Relaxed point defects in KZnP (P213)

Each is one defect in a periodic cell, named by the atoms that it adds and removes. Nearby atoms may have rearranged, and its site needn't be the most stable one. Unless it was free, the lattice is the bulk crystal's, which may come from another functional.

One P vacancy (K16P15Zn16, charge +3), loosely relaxed in r2SCAN:
47
Lattice="6.5891 -6.5891 -6.5891 6.5891 6.5891 -6.5891 6.5891 -6.5891 6.5891" pbc="T T T"
P 11.08 1.202 -11.026
K 9.057 -0.782 -8.94
P 12.033 -1.166 -7.8
K 10.649 -4.025 -7.32
K 17.156 -4.023 -7.32
Zn 13.881 -2.592 -7.307
Zn 7.25 -2.59 -7.22
Zn 7.924 3.504 -7.168
Zn 10.605 -0.792 -5.963
Zn 10.605 -7.211 -5.944
K 7.318 -5.868 -5.865
K 13.805 -5.803 -5.895
K 7.285 0.614 -5.81
P 8.753 -2.155 -5.423
P 15.293 -2.136 -5.442
Zn 16.68 -7.173 -5.261
P 10.909 1.086 -4.475
P 11.026 -5.418 -4.441
K 12.392 -8.946 -4.12
Zn 15.776 -3.956 -4.057
Zn 9.164 -4.013 -4.011
K 5.869 -2.536 -4.037
K 12.444 -2.497 -4.03
Zn 9.111 2.597 -3.955
K 5.859 3.991 -4.037
Zn 12.391 -5.962 -2.589
Zn 5.959 -5.92 -2.594
Zn 5.865 0.71 -2.614
K 9.144 -7.309 -2.536
K 9.134 -0.729 -2.501
P 14.265 -4.465 -2.253
P 14.368 -11.028 -2.092
P 7.757 -4.432 -2.145
P 7.72 2.125 -2.133
P 12.009 -7.788 -1.158
P 5.403 -1.146 -1.188
K 4.245 -4.113 -0.779
Zn 7.223 -2.577 -0.783
K 10.689 -4.032 -0.735
K 7.375 -5.894 0.627
Zn 10.579 -7.321 0.702
P 8.715 -2.261 1.092
P 2.181 -2.092 1.197
P 11.033 -5.449 2.108
Zn 9.221 -4.062 2.602
Zn 5.999 -5.269 3.495
K 9.15 -7.323 3.985

One P vacancy (K16P15Zn16, charge -3), relaxed in r2SCAN:
47
Lattice="6.5891 -6.5891 -6.5891 6.5891 6.5891 -6.5891 6.5891 -6.5891 6.5891" pbc="T T T"
P 11.072 1.18 -11.036
K 12.379 -2.553 -10.622
P 14.272 -4.431 -8.74
P 12.026 -1.126 -7.718
K 10.625 -3.996 -7.321
Zn 7.352 -2.59 -7.326
Zn 13.875 -2.582 -7.319
K 10.5 2.637 -7.306
K 14.053 -5.93 -5.877
Zn 10.512 -0.648 -5.904
K 7.313 0.876 -5.936
Zn 10.612 -7.324 -5.826
K 7.355 -5.844 -5.817
P 8.7 -2.131 -5.395
P 11.058 -5.38 -4.486
P 4.432 1.087 -4.43
P 10.918 1.111 -4.449
K 12.476 -2.51 -4.127
Zn 9.19 -3.992 -3.989
Zn 15.795 -4.016 -4.027
K 5.877 -2.562 -3.985
Zn 9.162 2.625 -4.018
K 15.779 -7.286 -2.659
Zn 12.543 -5.868 -2.668
Zn 5.845 -5.831 -2.577
Zn 5.866 0.693 -2.584
K 9.199 -7.297 -2.535
K 2.583 -0.812 -2.546
K 9.086 -0.692 -2.541
P 14.272 -4.378 -2.245
P 14.344 -11.058 -2.082
P 7.781 -4.477 -2.116
Zn 12.475 0.109 -2.123
P 12.093 -7.705 -1.179
P 5.49 -1.152 -1.12
K 10.652 -10.602 -0.823
Zn 13.265 -2.113 -0.78
K 10.648 -4.083 -0.683
Zn 7.298 -2.658 -0.63
Zn 11.01 -0.702 0.145
Zn 10.629 -7.324 0.68
K 7.243 -5.884 0.861
P 8.772 -8.74 1.084
P 8.756 -2.252 1.145
P 2.167 -2.086 1.217
Zn 9.133 -4.042 2.631
K 5.868 -2.69 2.621

One P vacancy (K16P15Zn16, charge +1), relaxed in r2SCAN:
47
Lattice="6.5891 -6.5891 -6.5891 6.5891 6.5891 -6.5891 6.5891 -6.5891 6.5891" pbc="T T T"
P 14.33 -4.452 -8.712
P 12.021 -1.164 -7.771
K 10.618 -4.027 -7.313
K 17.178 -4.013 -7.304
Zn 7.293 -2.584 -7.272
Zn 13.888 -2.577 -7.306
Zn 7.494 3.807 -7.215
Zn 10.619 -7.257 -5.905
K 7.238 -5.939 -5.923
K 13.892 -5.849 -5.86
Zn 10.582 -0.759 -5.929
K 7.318 0.683 -5.858
Zn 17.058 -7.265 -5.772
P 8.73 -2.152 -5.415
P 10.972 1.126 -4.488
P 11.036 -5.414 -4.447
P 17.617 -5.429 -4.442
Zn 9.156 -4.021 -4.009
Zn 15.77 -3.969 -4.029
K 5.869 -2.567 -4.021
K 12.45 -2.488 -3.956
Zn 9.14 2.589 -3.973
K 5.86 4.013 -4.021
K 9.158 -7.304 -2.555
K 15.721 -7.329 -2.55
Zn 5.898 -5.89 -2.585
Zn 12.433 -5.916 -2.599
K 2.573 -0.734 -2.574
Zn 5.882 0.71 -2.6
K 9.202 -0.717 -2.505
P 14.294 -4.451 -2.189
P 7.749 -4.449 -2.13
P 12.032 -7.762 -1.164
P 5.438 -1.149 -1.174
K 4.063 -4.045 -0.767
K 10.674 -3.947 -0.724
Zn 7.271 -2.588 -0.729
Zn 10.595 -7.305 0.703
K 7.326 -5.866 0.693
P 8.716 -2.184 1.147
P 8.717 -8.715 1.158
P 2.176 -2.119 1.18
P 11.042 -5.434 2.119
K 5.83 -2.538 2.537
Zn 9.194 -4.035 2.584
Zn 5.903 -5.683 3.814
P 7.742 -4.461 4.462

One P vacancy (K16P15Zn16, charge -1), relaxed in r2SCAN:
47
Lattice="6.5891 -6.5891 -6.5891 6.5891 6.5891 -6.5891 6.5891 -6.5891 6.5891" pbc="T T T"
K 12.458 -2.685 -10.424
Zn 12.423 0.68 -9.239
P 12.026 -1.14 -7.715
K 10.611 -4.01 -7.32
Zn 13.891 -2.601 -7.294
Zn 7.345 -2.545 -7.333
K 10.524 2.638 -7.329
Zn 10.583 -7.29 -5.855
K 14.002 -5.92 -5.885
K 7.309 -5.781 -5.9
Zn 10.539 -0.654 -5.896
K 7.306 0.802 -5.885
P 8.711 -2.122 -5.397
P 17.592 -5.558 -4.562
P 11.072 -5.387 -4.47
P 10.952 1.198 -4.503
P 4.444 1.071 -4.409
K 12.433 -2.46 -4.081
Zn 9.131 2.646 -4.053
Zn 9.174 -4.009 -4.01
Zn 15.738 -4.023 -4.01
K 5.835 -2.601 -4.012
K 9.188 -7.305 -2.561
K 15.722 -7.269 -2.618
Zn 12.523 -5.805 -2.617
Zn 5.9 0.664 -2.565
K 2.503 -0.815 -2.493
K 9.249 -0.693 -2.518
Zn 12.51 0.533 -2.528
P 14.368 -10.977 -2.179
P 7.718 -4.491 -2.169
P 14.217 -4.213 -2.114
P 7.762 2.119 -2.126
P 12.074 -7.698 -1.198
P 5.464 -1.174 -1.126
K 10.654 -10.6 -0.797
K 10.595 -4.187 -0.717
Zn 7.318 -2.627 -0.726
Zn 13.29 -2.324 -0.419
Zn 11.035 -1.1 0.572
Zn 10.631 -7.33 0.692
K 7.293 -5.859 0.774
P 8.762 -8.739 1.131
P 8.844 -2.189 1.057
P 2.081 -2.034 1.168
K 5.913 -2.578 2.52
Zn 9.222 -3.994 2.572

One interstitial K atom (K17P16Zn16, charge +1), relaxed in r2SCAN:
49
Lattice="6.5891 -6.5891 -6.5891 6.5891 6.5891 -6.5891 6.5891 -6.5891 6.5891" pbc="T T T"
K 12.445 -2.524 -10.633
P 14.26 -4.42 -8.708
P 12.074 -0.946 -7.762
K 10.849 -3.595 -7.503
Zn 13.88 -2.491 -7.354
Zn 7.304 -2.558 -7.284
K 10.582 2.573 -7.288
Zn 7.319 4.066 -7.237
K 9.385 -5.931 -7.046
Zn 17.114 -7.277 -5.869
K 13.938 -5.847 -5.875
Zn 10.604 -0.636 -5.882
K 7.326 0.734 -5.824
K 6.931 -5.754 -5.678
Zn 10.859 -7.55 -5.62
P 8.803 -2.184 -5.468
P 15.288 -2.112 -5.519
P 11.121 -5.452 -4.447
P 17.468 -5.376 -4.427
P 4.427 1.151 -4.393
P 10.98 1.196 -4.424
Zn 9.221 -4.032 -4.029
Zn 15.672 -3.934 -4.004
K 5.868 -2.515 -4.03
K 12.414 -2.547 -4.008
Zn 9.114 2.619 -3.963
K 12.503 -9.199 -3.92
K 15.695 -7.242 -2.555
Zn 5.847 -5.738 -2.621
K 9.136 -0.723 -2.576
Zn 12.402 0.713 -2.574
K 9.171 -7.242 -2.524
Zn 12.502 -5.819 -2.549
Zn 5.855 0.697 -2.535
P 14.232 -10.974 -2.199
P 7.769 -4.405 -2.189
P 14.325 -4.358 -2.087
P 12.053 -7.696 -1.13
P 5.424 -1.196 -1.126
P 12.032 -1.119 -1.108
K 10.565 -10.563 -0.753
K 10.623 -4 -0.702
Zn 7.307 -2.586 -0.726
Zn 10.589 -7.27 0.698
K 7.304 -5.768 0.726
P 2.163 -2.076 1.237
P 8.707 -2.141 1.167
Zn 9.161 -4.003 2.576
K 9.051 -7.471 3.743

One interstitial Zn atom (K16P16Zn17, charge +2), loosely relaxed in r2SCAN:
49
Lattice="6.5891 -6.5891 -6.5891 6.5891 6.5891 -6.5891 6.5891 -6.5891 6.5891" pbc="T T T"
Zn 12.433 0.736 -9.188
K 9.201 -0.741 -9.122
P 12.134 -1.133 -7.77
K 11.315 -4.08 -7.616
Zn 14.035 -2.558 -7.269
K 10.62 2.534 -7.346
Zn 8.767 -3.986 -6.585
Zn 10.754 -0.635 -5.935
K 7.29 0.828 -5.897
K 13.937 -5.907 -5.819
K 7.118 -6.252 -5.67
P 8.744 -2.023 -5.484
P 8.78 4.318 -5.479
P 10.87 -5.33 -4.68
P 17.573 -5.458 -4.449
P 4.471 1.143 -4.393
P 11.139 1.128 -4.397
Zn 15.75 -4.012 -4.005
K 5.806 -2.61 -4.019
K 12.438 -2.548 -4.043
Zn 9.238 2.524 -3.972
K 5.924 3.981 -4.043
Zn 9.061 -4.037 -3.921
K 9.06 -7.298 -2.677
Zn 12.394 -5.795 -2.726
Zn 6.027 0.557 -2.666
K 9.178 -0.768 -2.532
K 2.564 -0.715 -2.52
Zn 12.43 0.598 -2.475
P 14.277 -4.493 -2.202
P 7.698 -4.436 -2.11
P 7.816 2.11 -2.123
P 14.299 -10.93 -1.97
P 11.819 -7.574 -1.257
P 5.468 -1.177 -1.164
P 11.989 -1.257 -1.114
Zn 13.623 -8.848 -0.755
K 10.631 -10.589 -0.692
K 10.575 -4.073 -0.69
Zn 13.883 -2.666 -0.738
Zn 7.276 -2.603 -0.656
Zn 3.941 -0.726 0.617
Zn 10.545 -7.257 0.75
K 7.386 -5.84 0.736
Zn 10.538 -0.773 0.763
P 8.755 -8.711 1.22
P 8.684 -2.209 1.244
K 5.787 -2.544 2.546
Zn 9.258 -4.006 2.645

P in place of one Zn atom (K16P17Zn15, charge +3), relaxed in r2SCAN:
48
Lattice="6.5891 -6.5891 -6.5891 6.5891 6.5891 -6.5891 6.5891 -6.5891 6.5891" pbc="T T T"
Zn 12.375 0.629 -9.264
P 12.061 -1.128 -7.754
K 10.669 -4.052 -7.404
K 17.186 -4.038 -7.322
Zn 13.902 -2.623 -7.291
K 10.569 2.545 -7.335
Zn 7.302 4.028 -7.295
Zn 10.706 -0.697 -5.879
K 7.341 -5.84 -5.84
K 13.881 -5.833 -5.806
K 7.382 0.688 -5.831
P 8.719 4.434 -5.397
P 8.791 -2.359 -5.338
P 17.594 -5.404 -4.452
P 11.029 1.121 -4.45
P 10.822 -5.318 -4.39
Zn 15.747 -3.957 -4.011
K 5.789 -2.521 -4.045
K 12.444 -2.511 -3.99
Zn 9.175 2.568 -3.972
K 5.861 3.991 -4.043
P 9.238 -3.933 -3.946
K 15.716 -7.324 -2.608
Zn 5.9 0.713 -2.625
K 9.126 -7.387 -2.52
Zn 12.472 -5.861 -2.5
K 9.205 -0.735 -2.531
P 7.867 -4.384 -2.344
P 14.284 -4.428 -2.172
P 7.742 2.112 -2.121
P 12.063 -7.733 -1.148
P 5.45 -1.127 -1.13
P 12.068 -1.12 -1.123
Zn 13.795 -9.251 -0.818
K 10.664 -3.982 -0.727
Zn 7.318 -2.488 -0.708
Zn 3.922 -0.811 0.612
Zn 10.568 -7.294 0.709
K 7.352 -5.805 0.685
Zn 10.616 -0.703 0.704
P 8.71 -8.709 1.148
P 8.741 -2.156 1.123
P 11.05 -5.456 2.116
K 5.853 -2.606 2.53
Zn 9.22 -4.01 2.551
K 9.137 -7.317 4.004
Zn 5.89 -5.883 4.021
P 7.778 -4.455 4.433

K in place of one Zn atom (K17P16Zn15, charge -1), relaxed in r2SCAN:
48
Lattice="6.5891 -6.5891 -6.5891 6.5891 6.5891 -6.5891 6.5891 -6.5891 6.5891" pbc="T T T"
K 12.425 -2.553 -10.615
K 9.165 -0.728 -9.135
Zn 12.362 0.623 -9.11
P 14.326 -4.392 -8.781
P 12.01 -1.269 -7.724
K 10.533 -4.054 -7.261
Zn 13.916 -2.584 -7.307
K 14.053 -5.923 -5.979
Zn 10.55 -0.616 -5.942
K 7.202 0.863 -5.922
K 7.398 -5.784 -5.79
P 8.637 -1.854 -5.707
P 8.7 4.465 -5.505
P 11.333 -5.704 -4.567
P 17.641 -5.506 -4.495
P 11.013 1.204 -4.443
K 5.925 -2.663 -4.066
K 12.604 -2.638 -4.146
Zn 9.157 2.629 -4.062
K 12.458 -9.129 -4.02
Zn 15.804 -4.062 -4.024
K 9.727 -3.452 -3.443
K 9.121 -7.251 -2.668
Zn 12.561 -5.938 -2.645
K 2.57 -0.75 -2.553
K 9.041 -0.567 -2.641
Zn 5.871 0.738 -2.592
Zn 12.431 0.671 -2.609
P 14.37 -4.438 -2.166
P 7.459 -4.557 -1.846
P 5.473 -1.174 -1.28
P 11.942 -1.246 -1.263
P 11.914 -7.715 -1.184
K 10.627 -10.604 -0.763
Zn 13.808 -9.096 -0.808
Zn 13.851 -2.598 -0.753
K 4.05 -4.011 -0.731
K 10.561 -4.139 -0.583
Zn 7.246 -2.631 -0.623
Zn 4.082 -0.809 0.616
Zn 10.593 -7.305 0.724
Zn 10.587 -0.757 0.657
K 7.266 -5.974 0.863
P 8.789 -8.784 1.154
P 8.753 -2.174 1.192
P 10.982 -5.438 2.187
Zn 9.119 -4.024 2.625
P 7.675 -4.478 4.468

Zn in place of one K atom (K15P16Zn17, charge +1), relaxed in r2SCAN:
48
Lattice="6.5891 -6.5891 -6.5891 6.5891 6.5891 -6.5891 6.5891 -6.5891 6.5891" pbc="T T T"
P 11.165 1.01 -11.147
K 12.609 -2.499 -10.619
K 9.159 -0.788 -9.12
P 14.383 -4.423 -8.72
P 12.018 -1.175 -7.754
K 10.433 -4.037 -7.367
Zn 13.887 -2.569 -7.295
Zn 7.429 3.909 -7.306
Zn 7.187 -2.494 -7.09
Zn 10.618 -7.275 -5.87
K 13.891 -5.826 -5.874
Zn 10.602 -0.716 -5.879
K 7.378 0.769 -5.876
P 8.743 -2.072 -5.368
P 11.06 -5.387 -4.49
P 4.52 1.117 -4.427
P 11.048 1.135 -4.445
Zn 9.093 -4.066 -4.12
Zn 15.861 -3.952 -4.062
K 5.854 -2.61 -4.043
K 12.457 -2.544 -4.007
Zn 9.212 2.608 -4.018
K 12.468 -9.26 -3.848
K 9.156 -7.272 -2.657
Zn 12.534 -5.848 -2.678
Zn 5.95 -5.93 -2.59
K 9.153 -0.74 -2.528
Zn 5.968 0.743 -2.531
Zn 12.267 0.67 -2.527
P 7.735 -4.454 -2.153
P 14.459 -4.48 -2.226
P 13.876 -11.232 -1.396
P 12.028 -7.609 -1.167
P 5.417 -1.124 -1.207
P 12.111 -1.23 -0.979
K 10.664 -4.096 -0.94
K 10.546 -10.43 -0.75
Zn 7.192 -2.612 -0.801
K 4.084 -4.023 -0.708
Zn 12.863 -12.449 0.301
Zn 10.572 -7.27 0.661
K 7.306 -5.857 0.724
Zn 10.487 -0.873 0.735
P 2.196 -2.134 1.138
P 8.742 -8.679 1.184
P 8.56 -2.152 1.151
Zn 9.615 -3.882 2.06
K 9.071 -7.183 4.099
